Relaxed surfaces of CrTaN2 (P63/mmc)

Miller indices refer to the conventional cell with roughly a = 2.9 Å, c = 10.4 Å. A slab's termination, or an adsorbate's site, needn't be the most stable one. Unless it was free, the lattice is the bulk crystal's, which may come from another functional.

A (10-10) slab (24 Cr, 48 N and 24 Ta atoms), relaxed in PBEsol:
96
Lattice="5.7476 0 0 0 10.6952 0 0 0 29.0566" pbc="T T F"
N 0.023 6.544 7.74
N 2.897 6.544 7.74
N 0.023 9.499 7.74
N 2.897 9.499 7.74
Ta 1.459 8.021 8.233
Ta 4.332 8.021 8.233
Ta 1.463 2.674 8.309
Ta 4.337 2.674 8.309
Cr 1.468 5.433 8.512
Cr 4.342 5.433 8.512
Cr 1.468 10.61 8.512
Cr 4.342 10.61 8.512
N 0.025 1.296 9.076
N 2.899 1.296 9.076
N 0.025 4.052 9.076
N 2.899 4.052 9.076
N 1.449 6.628 10.011
N 4.322 6.628 10.011
N 1.449 9.415 10.011
N 4.322 9.415 10.011
Cr 0.013 0.002 10.665
Cr 2.886 0.002 10.665
Cr 0.013 5.346 10.665
Cr 2.886 5.346 10.665
Ta 0.02 2.674 10.778
Ta 2.893 2.674 10.778
Ta 0.014 8.021 10.814
Ta 2.888 8.021 10.814
N 1.45 1.244 11.593
N 4.324 1.244 11.593
N 1.45 4.103 11.593
N 4.324 4.103 11.593
N 0.03 6.592 12.443
N 2.903 6.592 12.443
N 0.03 9.451 12.443
N 2.903 9.451 12.443
Cr 1.493 0.001 13.278
Cr 4.367 0.001 13.278
Ta 1.452 2.674 13.267
Ta 4.326 2.674 13.267
Cr 1.493 5.347 13.278
Cr 4.367 5.347 13.278
Ta 1.447 8.021 13.294
Ta 4.321 8.021 13.294
N 0.032 1.249 14.11
N 2.906 1.249 14.11
N 0.032 4.099 14.11
N 2.906 4.099 14.11
N 1.405 6.596 14.947
N 4.278 6.596 14.947
N 1.405 9.446 14.947
N 4.278 9.446 14.947
Cr 2.817 -0.001 15.779
Cr 5.691 -0.001 15.779
Ta 2.864 2.674 15.763
Ta 5.737 2.674 15.763
Cr 2.817 5.348 15.779
Cr 5.691 5.348 15.779
Ta 2.859 8.021 15.79
Ta 5.733 8.021 15.79
N 1.407 1.244 16.613
N 4.281 1.244 16.613
N 1.407 4.103 16.613
N 4.281 4.103 16.613
N 2.861 6.592 17.464
N 5.735 6.592 17.464
N 2.861 9.451 17.464
N 5.735 9.451 17.464
Ta 1.423 2.674 18.242
Ta 4.296 2.674 18.242
Ta 1.417 8.021 18.279
Ta 4.291 8.021 18.279
Cr 1.424 5.349 18.391
Cr 4.298 5.349 18.391
Cr 1.424 10.693 18.391
Cr 4.298 10.693 18.391
N 2.862 1.28 19.046
N 5.736 1.28 19.046
N 2.862 4.067 19.046
N 5.736 4.067 19.046
N 1.412 6.644 19.981
N 4.285 6.644 19.981
N 1.412 9.399 19.981
N 4.285 9.399 19.981
Cr 2.842 0.085 20.544
Cr 5.716 0.085 20.544
Cr 2.842 5.263 20.544
Cr 5.716 5.263 20.544
Ta 2.848 8.021 20.747
Ta 5.722 8.021 20.747
Ta 2.852 2.674 20.824
Ta 5.726 2.674 20.824
N 1.414 1.196 21.316
N 4.288 1.196 21.316
N 1.414 4.151 21.316
N 4.288 4.151 21.316

A (10-12) slab (24 Cr, 48 N and 24 Ta atoms), relaxed in PBEsol:
96
Lattice="5.7476 0 0 0 11.8014 0 0 0 28.4483" pbc="T T F"
Ta 2.873 4.242 7.508
Ta 5.746 4.242 7.508
N 1.444 2.8 7.753
N 4.318 2.8 7.753
N 1.433 8.239 8.542
N 4.306 8.239 8.542
N 1.434 5.392 8.655
N 4.308 5.392 8.655
Cr 2.867 6.859 8.792
Cr 5.741 6.859 8.792
Cr 1.445 1.011 8.89
Cr 4.319 1.011 8.89
N 1.427 11.008 9.528
N 4.301 11.008 9.528
Ta 2.87 9.374 9.582
Ta 5.744 9.374 9.582
Ta 1.435 3.5 9.775
Ta 4.309 3.5 9.775
N 0.003 1.86 9.925
N 2.877 1.86 9.925
N 0.005 7.413 10.633
N 2.879 7.413 10.633
Cr 2.852 0.024 10.702
Cr 5.726 0.024 10.702
Cr 1.439 5.967 10.734
Cr 4.313 5.967 10.734
N 0.003 4.463 11.082
N 2.877 4.463 11.082
N 0.015 9.992 11.738
N 2.889 9.992 11.738
Ta 1.436 8.362 11.938
Ta 4.31 8.362 11.938
Ta 2.869 2.416 12.014
Ta 5.743 2.416 12.014
N 1.431 0.781 12.128
N 4.305 0.781 12.128
N 1.413 6.352 12.822
N 4.287 6.352 12.822
Cr 2.82 4.863 13.091
Cr 5.694 4.863 13.091
Cr 1.483 10.761 13.072
Cr 4.357 10.761 13.072
N 1.411 3.36 13.349
N 4.285 3.36 13.349
N 1.41 8.929 14.053
N 4.283 8.929 14.053
Ta 1.444 1.353 14.249
Ta 4.318 1.353 14.25
Ta 2.866 7.285 14.199
Ta 5.74 7.285 14.199
N 0.027 11.511 14.396
N 2.901 11.511 14.396
N 0.026 5.279 15.099
N 2.9 5.279 15.099
Cr 1.491 3.775 15.357
Cr 4.365 3.775 15.357
Cr 2.828 9.678 15.376
Cr 5.701 9.678 15.376
N 0.024 2.287 15.627
N 2.897 2.287 15.627
N 0.006 7.857 16.321
N 2.88 7.857 16.321
Ta 1.441 6.222 16.435
Ta 4.315 6.222 16.435
Ta 0.001 0.277 16.51
Ta 2.875 0.277 16.51
N 1.422 10.448 16.711
N 4.296 10.448 16.711
N 1.434 4.175 17.366
N 4.308 4.175 17.366
Cr 2.872 2.671 17.715
Cr 5.746 2.671 17.715
Cr 1.458 8.615 17.746
Cr 4.332 8.615 17.746
N 1.432 1.226 17.816
N 4.306 1.226 17.816
N 1.434 6.778 18.523
N 4.307 6.778 18.523
Ta 0.002 5.139 18.673
Ta 2.875 5.139 18.673
N 0.01 9.431 18.921
N 2.884 9.431 18.921
Ta 1.441 11.066 18.867
Ta 4.314 11.066 18.867
Cr 2.866 7.627 19.558
Cr 5.74 7.627 19.558
Cr 1.444 1.779 19.656
Cr 4.318 1.779 19.656
N 0.003 3.247 19.794
N 2.876 3.247 19.794
N 0.004 0.399 19.906
N 2.878 0.399 19.906
N 2.866 5.838 20.695
N 5.74 5.838 20.695
Ta 1.438 4.396 20.941
Ta 4.312 4.396 20.941

A (11-20) slab (16 Cr, 32 N and 16 Ta atoms, net moment 2.3 μB), relaxed in PBEsol:
64
Lattice="4.9887 0 0 0 10.6952 0 0 0 25.0278" pbc="T T F"
Ta 2.594 2.674 7.542
Ta 2.395 8.021 7.542
N 3.977 1.234 7.583
N 3.977 4.114 7.583
N 1.012 6.582 7.583
N 1.012 9.461 7.583
Cr 2.494 0 7.893
Cr 2.494 5.348 7.893
Cr 0 0 8.78
Cr 0 5.348 8.78
N 1.58 1.302 8.94
Ta 4.924 2.674 8.877
N 1.58 4.045 8.94
N 3.408 6.65 8.94
Ta 0.064 8.021 8.877
N 3.408 9.393 8.94
N 4.137 1.268 10.34
N 4.137 4.08 10.34
N 0.851 6.615 10.34
N 0.851 9.427 10.34
Cr 2.494 0 10.421
Ta 2.469 2.674 10.366
Cr 2.494 5.348 10.421
Ta 2.52 8.021 10.366
Cr 0 0 11.712
Cr 0 5.348 11.712
N 1.649 1.247 11.825
Ta 4.972 2.674 11.785
N 1.649 4.1 11.825
N 3.339 6.595 11.825
Ta 0.016 8.021 11.785
N 3.339 9.448 11.825
N 4.144 1.247 13.203
Ta 2.478 2.674 13.242
N 4.144 4.1 13.203
N 0.845 6.595 13.203
Ta 2.511 8.021 13.242
N 0.845 9.448 13.203
Cr 2.494 0 13.316
Cr 2.494 5.348 13.316
Cr 0 0 14.607
Cr 0 5.348 14.607
N 1.643 1.268 14.688
Ta 4.963 2.674 14.662
N 1.643 4.08 14.688
N 3.346 6.615 14.688
Ta 0.026 8.021 14.662
N 3.346 9.427 14.688
N 4.075 1.302 16.088
N 4.075 4.045 16.088
N 0.914 6.65 16.088
N 0.914 9.393 16.088
Cr 2.494 0 16.248
Ta 2.43 2.674 16.151
Cr 2.494 5.348 16.248
Ta 2.559 8.021 16.151
Cr 0 0 17.135
Cr 0 5.348 17.135
N 1.483 1.234 17.445
N 1.483 4.114 17.445
N 3.506 6.582 17.445
N 3.506 9.461 17.445
Ta 0.099 2.674 17.485
Ta 4.889 8.021 17.485

A (21-30) slab (24 Cr, 48 N and 24 Ta atoms, net moment 6 μB), relaxed in PBEsol:
96
Lattice="7.6106 0 0 0 10.6952 0 0 0 25.9173" pbc="T T F"
N 2.806 1.227 7.671
N 2.806 4.12 7.671
Ta 4.165 2.674 7.82
Ta 4.385 8.021 7.85
Cr 4.198 5.361 8.184
N 5.734 6.573 8.163
N 5.734 9.469 8.163
Cr 4.198 10.682 8.184
N 0.108 1.202 8.609
N 0.108 4.145 8.609
Ta 1.575 2.674 8.678
Ta 1.623 8.021 8.734
Cr 1.744 0.072 8.89
Cr 1.744 5.276 8.89
N 3.185 6.677 9.066
N 3.185 9.365 9.066
N 4.918 1.322 9.329
N 4.918 4.025 9.329
Cr 6.444 0.007 9.526
Cr 6.444 5.341 9.526
Ta 6.598 2.674 9.61
Ta 6.474 8.021 9.585
N 0.498 6.62 9.888
N 0.498 9.423 9.888
N 2.195 1.272 10.371
N 2.195 4.076 10.371
Cr 3.839 -0.001 10.579
Ta 3.811 2.674 10.626
Cr 3.839 5.348 10.579
Ta 3.793 8.021 10.635
N 5.436 6.605 10.923
N 5.436 9.438 10.923
N 7.037 1.262 11.22
N 7.037 4.085 11.22
Cr 1.028 0.002 11.497
Cr 1.028 5.346 11.497
Ta 1.06 8.021 11.512
Ta 1.065 2.674 11.568
N 2.686 6.588 11.839
N 2.686 9.455 11.839
N 4.345 1.241 12.192
N 4.345 4.107 12.192
Ta 5.969 2.674 12.487
Cr 6.031 5.349 12.492
Ta 5.961 8.021 12.473
Cr 6.031 10.694 12.492
N 0.014 6.602 12.794
N 0.014 9.441 12.794
N 1.578 1.254 13.124
N 1.578 4.093 13.124
Cr 3.171 0.002 13.425
Ta 3.241 2.674 13.445
Cr 3.171 5.346 13.425
Ta 3.233 8.021 13.43
N 4.857 6.589 13.725
N 4.857 9.454 13.725
N 6.516 1.24 14.079
N 6.516 4.107 14.079
Ta 0.526 8.021 14.35
Ta 0.531 2.674 14.405
Cr 0.563 5.35 14.42
Cr 0.563 10.693 14.42
N 2.165 6.61 14.697
N 2.165 9.433 14.697
N 3.766 1.257 14.994
N 3.766 4.09 14.994
Cr 5.363 0.001 15.338
Ta 5.409 2.674 15.282
Cr 5.363 5.347 15.338
Ta 5.391 8.021 15.291
N 7.007 6.62 15.546
N 7.007 9.423 15.546
N 1.093 1.272 16.029
N 1.093 4.075 16.029
Ta 2.729 2.674 16.332
Ta 2.604 8.021 16.307
Cr 2.758 5.354 16.392
Cr 2.758 10.688 16.392
N 4.284 6.67 16.588
N 4.284 9.373 16.588
N 6.018 1.33 16.851
N 6.018 4.018 16.851
Cr 7.458 5.419 17.027
Cr 7.458 10.624 17.027
Ta 7.579 2.674 17.183
Ta 0.016 8.021 17.239
N 1.483 6.55 17.309
N 1.483 9.493 17.309
Cr 5.004 0.013 17.734
Cr 5.004 5.335 17.734
N 3.468 1.226 17.754
N 3.468 4.122 17.754
Ta 4.817 2.674 18.067
Ta 5.037 8.021 18.098
N 6.396 6.575 18.247
N 6.396 9.468 18.247

A (10-14) slab (24 Cr, 48 N and 24 Ta atoms), relaxed in PBEsol:
96
Lattice="5.7476 0 0 0 14.6265 0 0 0 24.7313" pbc="T T F"
N 2.859 5.896 7.421
N 5.733 5.896 7.421
N 1.417 9.277 7.641
N 4.291 9.277 7.641
Ta 1.42 7.178 7.804
Ta 4.293 7.178 7.804
Ta 1.426 14.258 7.81
Ta 4.3 14.258 7.809
N 2.868 1.2 8.14
N 5.742 1.2 8.14
Cr 2.85 3.064 8.054
Cr 5.724 3.064 8.054
Cr 2.86 10.507 8.072
Cr 5.734 10.507 8.072
N 1.428 12.168 8.146
N 4.302 12.168 8.146
N 1.415 3.806 9.173
N 4.289 3.806 9.173
Cr 1.441 1.727 9.474
Cr 4.315 1.727 9.474
N 2.863 7.628 9.457
N 5.737 7.628 9.457
Ta 2.857 5.439 9.561
Ta 5.731 5.439 9.561
Cr 1.433 9.136 9.594
Cr 4.306 9.136 9.594
Ta 2.865 12.647 9.669
Ta 5.739 12.647 9.669
N 1.42 14.279 9.926
N 4.294 14.279 9.926
N 2.871 10.51 9.99
N 5.744 10.51 9.99
N 0 2.052 11.003
N 2.873 2.052 11.003
N 1.402 5.847 11.174
N 4.276 5.847 11.174
Cr 2.833 0.006 11.414
Cr 5.707 0.006 11.414
Ta 1.437 3.669 11.375
Ta 4.31 3.669 11.375
Cr 2.812 7.313 11.487
Cr 5.686 7.313 11.487
Ta 1.437 10.965 11.552
Ta 4.311 10.965 11.552
N 1.416 8.804 11.766
N 4.29 8.804 11.766
N 0.023 12.592 11.867
N 2.896 12.592 11.867
N 1.414 0.333 12.864
N 4.288 0.333 12.864
N 0.02 4.121 12.966
N 2.894 4.121 12.966
Ta 0 1.96 13.179
Ta 2.874 1.96 13.179
Cr 1.499 5.612 13.244
Cr 4.373 5.612 13.244
Cr 1.478 12.919 13.317
Cr 4.352 12.919 13.317
Ta 0 9.256 13.357
Ta 2.874 9.256 13.357
N 0.035 7.078 13.558
N 2.909 7.078 13.558
N 1.437 10.873 13.728
N 4.311 10.873 13.728
N 1.44 2.415 14.741
N 4.314 2.415 14.741
N 0.017 13.272 14.806
N 2.891 13.272 14.806
Ta 1.446 0.278 15.062
Ta 4.32 0.278 15.062
Cr 0.004 3.789 15.137
Cr 2.878 3.789 15.137
Ta 1.454 7.486 15.17
Ta 4.328 7.486 15.17
N 1.448 5.297 15.274
N 4.321 5.297 15.274
Cr 2.87 11.198 15.257
Cr 5.744 11.198 15.257
N 0.022 9.119 15.558
N 2.896 9.119 15.558
N 0.009 0.757 16.585
N 2.882 0.757 16.585
N 1.442 11.725 16.591
N 4.316 11.725 16.591
Cr 1.451 2.418 16.659
Cr 4.325 2.418 16.659
Cr 1.46 9.861 16.677
Cr 4.334 9.861 16.677
Ta 0.017 5.747 16.927
Ta 2.891 5.747 16.927
Ta 0.011 13.293 16.922
Ta 2.885 13.293 16.922
N 0.019 3.648 17.091
N 2.893 3.648 17.09
N 1.452 7.029 17.31
N 4.326 7.029 17.31
